Relaxed structures: Na2MgSnSe4

Hydrostatic pressure was applied to Na2MgSnSe4. The atoms and the lattice relaxed at each pressure.

Na2MgSnSe4 (I-4), relaxed in AM05 (Quantum ESPRESSO):
{"group": "I-4", "cell": {"a": 6.807, "c": 10.343}, "sites": [["Mg", "2a", 0, 0, 0], ["Na", "2b", 0, 0, 0.5], ["Na", "2c", 0, 0.5, 0.25], ["Se", "8g", 0.2052, 0.7399, 0.881], ["Sn", "2d", 0, 0.5, 0.75]]}

Na2MgSnSe4 (I-4), relaxed in r2SCAN+D3(BJ)-ATM (our DFT code):
{"group": "I-4", "cell": {"a": 6.846, "c": 9.745}, "sites": [["Mg", "2c", 0, 0.5, 0.25], ["Na", "2b", 0, 0, 0.5], ["Na", "2d", 0, 0.5, 0.75], ["Se", "8g", 0.2081, 0.7603, 0.133], ["Sn", "2a", 0, 0, 0]]}

Na2MgSnSe4 (I-4), at 0.5 GPa, relaxed in r2SCAN (our DFT code):
{"group": "I-4", "cell": {"a": 6.85, "c": 9.756}, "sites": [["Mg", "2c", 0, 0.5, 0.25], ["Na", "2b", 0, 0, 0.5], ["Na", "2d", 0, 0.5, 0.75], ["Se", "8g", 0.2078, 0.7605, 0.1331], ["Sn", "2a", 0, 0, 0]]}

Na2MgSnSe4 (I-4), at 0.5 GPa, relaxed in PBEsol (our DFT code):
{"group": "I-4", "cell": {"a": 6.946, "c": 9.184}, "sites": [["Mg", "2b", 0, 0, 0.5], ["Na", "2a", 0, 0, 0], ["Na", "2d", 0, 0.5, 0.75], ["Se", "8g", 0.2077, 0.2627, 0.3883], ["Sn", "2c", 0, 0.5, 0.25]]}

Na2MgSnSe4 (I-4), at 0.5 GPa, relaxed in AM05 (Quantum ESPRESSO):
{"group": "I-4", "cell": {"a": 6.866, "c": 9.84}, "sites": [["Mg", "2b", 0, 0, 0.5], ["Na", "2a", 0, 0, 0], ["Na", "2d", 0, 0.5, 0.75], ["Se", "8g", 0.2062, 0.261, 0.3835], ["Sn", "2c", 0, 0.5, 0.25]]}

Na2MgSnSe4 (I-4), at 1 GPa, relaxed in r2SCAN (our DFT code):
{"group": "I-4", "cell": {"a": 6.89, "c": 9.383}, "sites": [["Mg", "2b", 0, 0, 0.5], ["Na", "2a", 0, 0, 0], ["Na", "2d", 0, 0.5, 0.75], ["Se", "8g", 0.2085, 0.2611, 0.3852], ["Sn", "2c", 0, 0.5, 0.25]]}

Na2MgSnSe4 (I-4), at 1 GPa, relaxed in PBEsol (our DFT code):
{"group": "I-4", "cell": {"a": 6.977, "c": 8.848}, "sites": [["Mg", "2b", 0, 0, 0.5], ["Na", "2a", 0, 0, 0], ["Na", "2d", 0, 0.5, 0.75], ["Se", "8g", 0.2082, 0.2635, 0.3911], ["Sn", "2c", 0, 0.5, 0.25]]}

Na2MgSnSe4 (I-4), at 1 GPa, relaxed in AM05 (Quantum ESPRESSO):
{"group": "I-4", "cell": {"a": 6.928, "c": 9.337}, "sites": [["Mg", "2a", 0, 0, 0], ["Na", "2b", 0, 0, 0.5], ["Na", "2d", 0, 0.5, 0.75], ["Se", "8g", 0.2068, 0.7378, 0.1132], ["Sn", "2c", 0, 0.5, 0.25]]}

Na2MgSnSe4 (I-4), at 1.5 GPa, relaxed in r2SCAN (our DFT code):
{"group": "I-4", "cell": {"a": 6.916, "c": 9.089}, "sites": [["Mg", "2b", 0, 0, 0.5], ["Na", "2a", 0, 0, 0], ["Na", "2d", 0, 0.5, 0.75], ["Se", "8g", 0.2092, 0.2616, 0.3871], ["Sn", "2c", 0, 0.5, 0.25]]}

Na2MgSnSe4 (I-4), at 1.5 GPa, relaxed in PBEsol (our DFT code):
{"group": "I-4", "cell": {"a": 6.989, "c": 8.607}, "sites": [["Mg", "2b", 0, 0, 0.5], ["Na", "2a", 0, 0, 0], ["Na", "2d", 0, 0.5, 0.75], ["Se", "8g", 0.2089, 0.2641, 0.3933], ["Sn", "2c", 0, 0.5, 0.25]]}

Na2MgSnSe4 (I-4), at 1.5 GPa, relaxed in AM05 (Quantum ESPRESSO):
{"group": "I-4", "cell": {"a": 6.965, "c": 8.969}, "sites": [["Mg", "2b", 0, 0, 0.5], ["Na", "2a", 0, 0, 0], ["Na", "2d", 0, 0.5, 0.75], ["Se", "8g", 0.2073, 0.2631, 0.3898], ["Sn", "2c", 0, 0.5, 0.25]]}

Na2MgSnSe4 (I-4), at 2 GPa, relaxed in r2SCAN (our DFT code):
{"group": "I-4", "cell": {"a": 6.929, "c": 8.864}, "sites": [["Mg", "2b", 0, 0, 0.5], ["Na", "2a", 0, 0, 0], ["Na", "2d", 0, 0.5, 0.75], ["Se", "8g", 0.2099, 0.262, 0.3887], ["Sn", "2c", 0, 0.5, 0.25]]}

Na2MgSnSe4 (I-4), at 2 GPa, relaxed in PBEsol (our DFT code):
{"group": "I-4", "cell": {"a": 6.995, "c": 8.418}, "sites": [["Mg", "2b", 0, 0, 0.5], ["Na", "2a", 0, 0, 0], ["Na", "2d", 0, 0.5, 0.75], ["Se", "8g", 0.2094, 0.2645, 0.3953], ["Sn", "2c", 0, 0.5, 0.25]]}

Na2MgSnSe4 (I-4), at 2 GPa, relaxed in AM05 (Quantum ESPRESSO):
{"group": "I-4", "cell": {"a": 6.984, "c": 8.7}, "sites": [["Mg", "2b", 0, 0, 0.5], ["Na", "2a", 0, 0, 0], ["Na", "2d", 0, 0.5, 0.75], ["Se", "8g", 0.2079, 0.2638, 0.3922], ["Sn", "2c", 0, 0.5, 0.25]]}

Na2MgSnSe4 (I-4), at 2 GPa, relaxed in r2SCAN+D3(BJ)-ATM (our DFT code):
{"group": "I-4", "cell": {"a": 6.931, "c": 8.647}, "sites": [["Mg", "2b", 0, 0, 0.5], ["Na", "2a", 0, 0, 0], ["Na", "2d", 0, 0.5, 0.75], ["Se", "8g", 0.2109, 0.2622, 0.3902], ["Sn", "2c", 0, 0.5, 0.25]]}
